Relaxed structures from a DFT study of SiH3SiH2SiH2 adsorbed on Ni/Si-terminated NiSi(010) (axes b < a < c)

They can include metastable forms and reference structures, such as a clean host or a free molecule. Learned potentials proposed many of the starting structures, and made any amorphous part.

A slab (H7Ni40Si43), relaxed in rev-vdW-DF2 with the first 32 atoms held:
90
Lattice="11.2008 0 0 -5.6004 10.3126 0 0 0 25" pbc="T T F"
Ni 1.742 0.04 6
Ni 7.342 0.04 6
Si -0.473 0.931 6
Si 5.128 0.931 6
Ni 1.058 2.618 6
Ni 6.659 2.618 6
Si 3.273 3.509 6
Si 8.873 3.509 6
Ni 1.742 5.196 6
Ni 7.343 5.196 6
Si -0.473 6.087 6
Si 5.128 6.087 6
Ni 1.058 7.774 6
Ni 6.659 7.774 6
Si -2.328 8.666 6
Si 3.273 8.666 6
Si 2.328 1.647 7.682
Si 7.928 1.647 7.682
Ni -1.058 2.538 7.682
Ni 4.542 2.538 7.682
Si 0.473 4.225 7.682
Si 6.073 4.225 7.682
Ni -1.742 5.117 7.682
Ni 3.858 5.117 7.682
Si -3.273 6.803 7.682
Si 2.328 6.803 7.682
Ni -1.058 7.695 7.682
Ni 4.542 7.695 7.682
Si 0.473 9.382 7.682
Si 6.073 9.382 7.682
Ni -1.742 10.273 7.682
Ni 3.858 10.273 7.682
Si -0.452 0.949 9.349
Si 5.147 0.922 9.326
Ni 6.665 2.624 9.348
Si 3.256 3.515 9.35
Si 8.877 3.511 9.342
Ni 1.758 5.209 9.341
Ni 7.345 5.204 9.325
Si -0.429 6.071 9.326
Si -2.363 8.681 9.319
Ni 7.339 0.045 9.396
Ni 1.736 0.064 9.359
Ni 1.065 2.637 9.357
Si 5.126 6.112 9.351
Ni 1.067 7.787 9.376
Ni 6.647 7.803 9.373
Si 3.27 8.663 9.365
Ni -1.07 7.682 10.931
Si 7.959 1.672 11.03
Ni 4.543 2.515 10.962
Ni -1.044 2.553 11.04
Si 6.068 4.227 11.006
Ni -1.706 5.108 10.987
Ni 3.862 5.142 11.027
Si -3.265 6.75 10.998
Ni -1.752 10.27 10.995
Ni 3.884 10.287 11.013
Si 2.315 1.645 11.087
Si 0.509 4.227 11.066
Si 2.301 6.757 11.088
Ni 4.513 7.713 11.076
Si -5.096 9.39 11.098
Si 0.403 9.399 11.054
Ni 7.289 0.119 12.535
Ni 6.661 2.679 12.548
Si -0.364 0.912 12.627
Si 3.341 3.505 12.611
Ni 7.349 5.213 12.572
Si -0.468 6.09 12.644
Ni 1.001 7.813 12.562
Ni 6.682 7.759 12.553
Si -2.399 8.537 12.585
Si 3.123 8.693 12.633
Si 5.122 0.992 12.727
Ni 1.078 2.683 12.726
Si 8.801 3.492 12.673
Si 5.218 6.041 12.67
Ni 1.821 0.06 12.761
Ni 1.705 5.186 12.782
H 0.547 2.62 14.248
H 2.121 5.424 14.338
H 1.998 0.263 14.368
Si 3.553 0.726 14.522
Si 1.466 3.93 14.753
H -1.565 9.908 15.388
H 0.421 4.4 15.725
Si 3.224 2.72 15.778
H 4.504 3.496 15.845
H 2.827 2.372 17.187

A slab (H7Ni40Si43), relaxed in rev-vdW-DF2 with the first 32 atoms held:
90
Lattice="11.2008 0 0 -5.6004 10.3126 0 0 0 25" pbc="T T F"
Ni 1.742 0.04 6
Ni 7.342 0.04 6
Si -0.473 0.931 6
Si 5.128 0.931 6
Ni 1.058 2.618 6
Ni 6.659 2.618 6
Si 3.273 3.509 6
Si 8.873 3.509 6
Ni 1.742 5.196 6
Ni 7.343 5.196 6
Si -0.473 6.087 6
Si 5.128 6.087 6
Ni 1.058 7.774 6
Ni 6.659 7.774 6
Si -2.328 8.666 6
Si 3.273 8.666 6
Si 2.328 1.647 7.682
Si 7.928 1.647 7.682
Ni -1.058 2.538 7.682
Ni 4.542 2.538 7.682
Si 0.473 4.225 7.682
Si 6.073 4.225 7.682
Ni -1.742 5.117 7.682
Ni 3.858 5.117 7.682
Si -3.273 6.803 7.682
Si 2.328 6.803 7.682
Ni -1.058 7.695 7.682
Ni 4.542 7.695 7.682
Si 0.473 9.382 7.682
Si 6.073 9.382 7.682
Ni -1.742 10.273 7.682
Ni 3.858 10.273 7.682
Ni 1.742 0.071 9.35
Si 5.13 0.929 9.344
Si -0.453 0.966 9.344
Ni 6.657 2.627 9.338
Si 3.26 3.495 9.347
Si -0.454 6.072 9.344
Si 5.157 6.089 9.34
Ni 1.05 7.782 9.335
Si -2.346 8.692 9.332
Si 3.24 8.678 9.318
Ni 7.329 0.065 9.353
Ni 1.071 2.636 9.378
Si 8.868 3.505 9.36
Ni 1.742 5.19 9.387
Ni 7.35 5.194 9.366
Ni 6.659 7.805 9.37
Ni 3.841 10.305 10.947
Ni 4.537 2.496 11
Si 6.058 4.169 11.045
Ni -1.719 5.119 11.035
Ni 3.879 5.125 10.99
Si -3.256 6.788 11.012
Si 2.35 6.818 11.02
Ni -1.067 7.693 10.975
Ni 4.53 7.739 10.973
Si 0.487 9.351 11.017
Ni -1.75 10.262 11.038
Si 2.327 1.642 11.125
Si 7.863 1.681 11.094
Ni -1.087 2.55 11.078
Si 0.49 4.155 11.104
Si 6.069 9.437 11.05
Ni 7.298 5.251 12.545
Ni 6.653 7.815 12.522
Ni 7.377 0.041 12.57
Si 5.238 0.784 12.645
Si 10.707 0.9 12.623
Ni 1.759 5.246 12.552
Si -0.375 6.094 12.639
Si 5.164 6.123 12.599
Ni 1.086 7.814 12.582
Si -2.409 8.606 12.628
Si 8.745 3.527 12.667
Si 3.331 3.602 12.674
Si 3.247 8.63 12.674
Ni 1.676 0.052 12.796
Ni 1.156 2.605 12.837
Ni 6.567 2.653 12.797
H -3.532 10.106 14.307
H 6.363 2.756 14.415
H 0.964 2.901 14.411
Si 4.831 3.299 14.506
Si 1.608 1.368 14.774
H 5.033 4.566 15.289
H 0.537 0.965 15.738
Si 3.652 1.788 15.88
H 4.355 0.483 16.09
H 3.422 2.431 17.215

A slab (H7Ni40Si43), relaxed in rev-vdW-DF2 with the first 32 atoms held:
90
Lattice="11.2008 0 0 -5.6004 10.3126 0 0 0 25" pbc="T T F"
Ni 1.742 0.04 6
Ni 7.342 0.04 6
Si -0.473 0.931 6
Si 5.128 0.931 6
Ni 1.058 2.618 6
Ni 6.659 2.618 6
Si 3.273 3.509 6
Si 8.873 3.509 6
Ni 1.742 5.196 6
Ni 7.343 5.196 6
Si -0.473 6.087 6
Si 5.128 6.087 6
Ni 1.058 7.774 6
Ni 6.659 7.774 6
Si -2.328 8.666 6
Si 3.273 8.666 6
Si 2.328 1.647 7.682
Si 7.928 1.647 7.682
Ni -1.058 2.538 7.682
Ni 4.542 2.538 7.682
Si 0.473 4.225 7.682
Si 6.073 4.225 7.682
Ni -1.742 5.117 7.682
Ni 3.858 5.117 7.682
Si -3.273 6.803 7.682
Si 2.328 6.803 7.682
Ni -1.058 7.695 7.682
Ni 4.542 7.695 7.682
Si 0.473 9.382 7.682
Si 6.073 9.382 7.682
Ni -1.742 10.273 7.682
Ni 3.858 10.273 7.682
Ni 1.756 0.039 9.325
Ni 7.345 0.053 9.337
Si -0.459 0.925 9.343
Si 5.158 0.954 9.327
Si 8.85 3.495 9.342
Si -0.452 6.116 9.329
Si 5.153 6.088 9.343
Si 3.271 8.696 9.335
Ni 1.058 2.631 9.362
Ni 6.661 2.642 9.368
Si 3.276 3.521 9.362
Ni 1.737 5.209 9.397
Ni 7.343 5.201 9.358
Ni 1.061 7.807 9.387
Ni 6.665 7.784 9.351
Si -2.328 8.63 9.353
Ni -1.726 10.257 10.918
Si 2.361 1.635 11.003
Ni -1.077 2.497 11.01
Ni 4.553 2.541 11.046
Ni -1.75 5.135 10.954
Ni 3.891 5.145 11.024
Si 2.357 6.822 11.03
Ni 4.547 7.728 10.982
Si -5.085 9.386 11.026
Si 7.863 1.528 11.066
Si 0.401 4.229 11.051
Si 6.077 4.239 11.102
Si -3.274 6.807 11.052
Ni -1.08 7.684 11.093
Si 0.487 9.416 11.088
Ni 3.893 10.261 11.064
Si 8.704 3.472 12.431
Ni 1.079 2.653 12.531
Ni 1.725 5.242 12.514
Ni 1.817 0.087 12.581
Si -0.316 0.89 12.631
Si 3.179 3.516 12.629
Si 5.183 6.153 12.647
Ni 1.062 7.802 12.569
Ni 6.686 7.855 12.587
Si 5.036 0.829 12.686
Ni 6.593 2.569 12.704
Ni 7.356 5.266 12.708
Si 3.177 8.627 12.651
Si -2.337 8.675 12.721
Ni 7.283 0.086 12.839
Si -0.434 6.053 12.75
H 6.338 2.999 14.226
H 8.059 0.277 14.284
H 7.683 5.594 14.287
Si -1.937 5.343 14.487
Si 7.447 1.76 14.671
H -0.581 2.476 15.276
Si 9.279 3.124 15.417
H -1.82 6.274 15.671
H 6.654 1.347 15.873
H 9.04 3.338 16.89

A slab (H7Ni40Si43), relaxed in rev-vdW-DF2 with the first 32 atoms held:
90
Lattice="11.2008 0 0 -5.6004 10.3126 0 0 0 25" pbc="T T F"
Ni 1.742 0.04 6
Ni 7.342 0.04 6
Si -0.473 0.931 6
Si 5.128 0.931 6
Ni 1.058 2.618 6
Ni 6.659 2.618 6
Si 3.273 3.509 6
Si 8.873 3.509 6
Ni 1.742 5.196 6
Ni 7.343 5.196 6
Si -0.473 6.087 6
Si 5.128 6.087 6
Ni 1.058 7.774 6
Ni 6.659 7.774 6
Si -2.328 8.666 6
Si 3.273 8.666 6
Si 2.328 1.647 7.682
Si 7.928 1.647 7.682
Ni -1.058 2.538 7.682
Ni 4.542 2.538 7.682
Si 0.473 4.225 7.682
Si 6.073 4.225 7.682
Ni -1.742 5.117 7.682
Ni 3.858 5.117 7.682
Si -3.273 6.803 7.682
Si 2.328 6.803 7.682
Ni -1.058 7.695 7.682
Ni 4.542 7.695 7.682
Si 0.473 9.382 7.682
Si 6.073 9.382 7.682
Ni -1.742 10.273 7.682
Ni 3.858 10.273 7.682
Si -0.453 0.922 9.326
Si 5.148 0.949 9.349
Ni 1.065 2.625 9.348
Si 3.277 3.511 9.342
Ni 1.745 5.204 9.325
Ni 7.359 5.21 9.341
Si 5.172 6.071 9.325
Si 3.237 8.682 9.318
Ni 1.739 0.045 9.396
Ni 7.336 0.065 9.359
Ni 6.665 2.636 9.357
Si 8.857 3.516 9.35
Si -0.474 6.112 9.351
Ni 1.046 7.803 9.373
Ni 6.668 7.787 9.376
Si -2.33 8.664 9.366
Ni 4.531 7.682 10.927
Si 2.36 1.672 11.029
Ni -1.057 2.515 10.962
Ni 4.557 2.553 11.041
Si 0.468 4.227 11.005
Ni -1.738 5.143 11.027
Ni 3.895 5.109 10.987
Si 2.336 6.75 10.998
Ni -1.715 10.287 11.017
Ni 3.849 10.27 10.995
Si 7.915 1.644 11.088
Si 6.11 4.227 11.067
Si -3.3 6.758 11.089
Ni -1.087 7.713 11.077
Si 0.507 9.389 11.099
Si 6.004 9.399 11.053
Ni 1.689 0.119 12.534
Ni 1.062 2.679 12.546
Si 5.242 0.912 12.624
Si 8.939 3.505 12.607
Ni 1.75 5.214 12.572
Si 5.131 6.092 12.645
Ni 1.084 7.759 12.554
Ni 6.6 7.814 12.563
Si 3.206 8.536 12.586
Si -2.477 8.692 12.635
Si -0.477 0.991 12.727
Ni 6.68 2.684 12.729
Si 3.201 3.494 12.673
Si -0.381 6.043 12.669
Ni 7.426 0.058 12.765
Ni 7.305 5.186 12.782
H 6.141 2.629 14.247
H 7.722 5.425 14.338
H 7.599 0.256 14.372
Si 9.155 0.726 14.52
Si 7.068 3.933 14.755
H 4.041 9.913 15.392
H 6.029 4.402 15.732
Si 8.833 2.724 15.772
H -1.088 3.502 15.826
H 8.447 2.381 17.185

A slab (H7Ni40Si43), relaxed in rev-vdW-DF2 with the first 32 atoms held:
90
Lattice="11.2008 0 0 -5.6004 10.3126 0 0 0 25" pbc="T T F"
Ni 1.742 0.04 6
Ni 7.342 0.04 6
Si -0.473 0.931 6
Si 5.128 0.931 6
Ni 1.058 2.618 6
Ni 6.659 2.618 6
Si 3.273 3.509 6
Si 8.873 3.509 6
Ni 1.742 5.196 6
Ni 7.343 5.196 6
Si -0.473 6.087 6
Si 5.128 6.087 6
Ni 1.058 7.774 6
Ni 6.659 7.774 6
Si -2.328 8.666 6
Si 3.273 8.666 6
Si 2.328 1.647 7.682
Si 7.928 1.647 7.682
Ni -1.058 2.538 7.682
Ni 4.542 2.538 7.682
Si 0.473 4.225 7.682
Si 6.073 4.225 7.682
Ni -1.742 5.117 7.682
Ni 3.858 5.117 7.682
Si -3.273 6.803 7.682
Si 2.328 6.803 7.682
Ni -1.058 7.695 7.682
Ni 4.542 7.695 7.682
Si 0.473 9.382 7.682
Si 6.073 9.382 7.682
Ni -1.742 10.273 7.682
Ni 3.858 10.273 7.682
Si -0.434 0.935 9.329
Si 5.145 0.931 9.342
Si 8.839 3.507 9.322
Si -0.432 6.112 9.319
Ni 1.067 7.793 9.342
Ni 6.649 7.785 9.334
Si -2.335 8.673 9.349
Ni 1.749 0.043 9.37
Ni 7.352 0.037 9.365
Ni 1.069 2.648 9.373
Ni 6.65 2.628 9.354
Si 3.271 3.535 9.352
Ni 1.756 5.219 9.354
Ni 7.319 5.215 9.37
Si 5.115 6.092 9.353
Si 3.266 8.638 9.369
Ni -1.739 5.134 10.895
Si 2.327 1.625 11.037
Si 7.96 1.645 11.02
Ni 4.524 2.547 11.019
Ni -1.06 2.554 10.977
Si -3.292 6.847 11.045
Ni -1.061 7.707 11.019
Ni -1.706 10.294 11.025
Ni 3.885 10.278 10.972
Si 6.067 4.216 11.053
Si 0.469 4.278 11.063
Ni 3.851 5.12 11.082
Si 2.275 6.769 11.101
Ni 4.526 7.657 11.069
Si 0.491 9.342 11.061
Si 6.085 9.303 11.076
Ni 1.018 2.653 12.547
Ni 7.435 5.217 12.51
Ni 1.733 0.072 12.577
Ni 7.354 0.082 12.56
Si -0.413 0.904 12.626
Ni 6.704 2.656 12.567
Si 3.123 3.478 12.614
Si -0.571 6.036 12.64
Si 5.267 6.015 12.647
Si 3.22 8.697 12.615
Si 5.223 0.943 12.655
Si 8.862 3.472 12.655
Si -2.359 8.688 12.652
Ni 1.637 5.245 12.822
Ni 1.031 7.766 12.761
Ni 6.728 7.81 12.779
H 2.221 5.23 14.329
H 0.699 8.128 14.286
H 6.302 8.179 14.397
Si 1.575 6.721 14.738
Si 5.453 6.88 14.78
H 6.324 6.086 15.705
H 0.577 6.256 15.752
Si 3.473 7.611 15.829
H 3.397 9.101 15.94
H 3.531 7.035 17.216
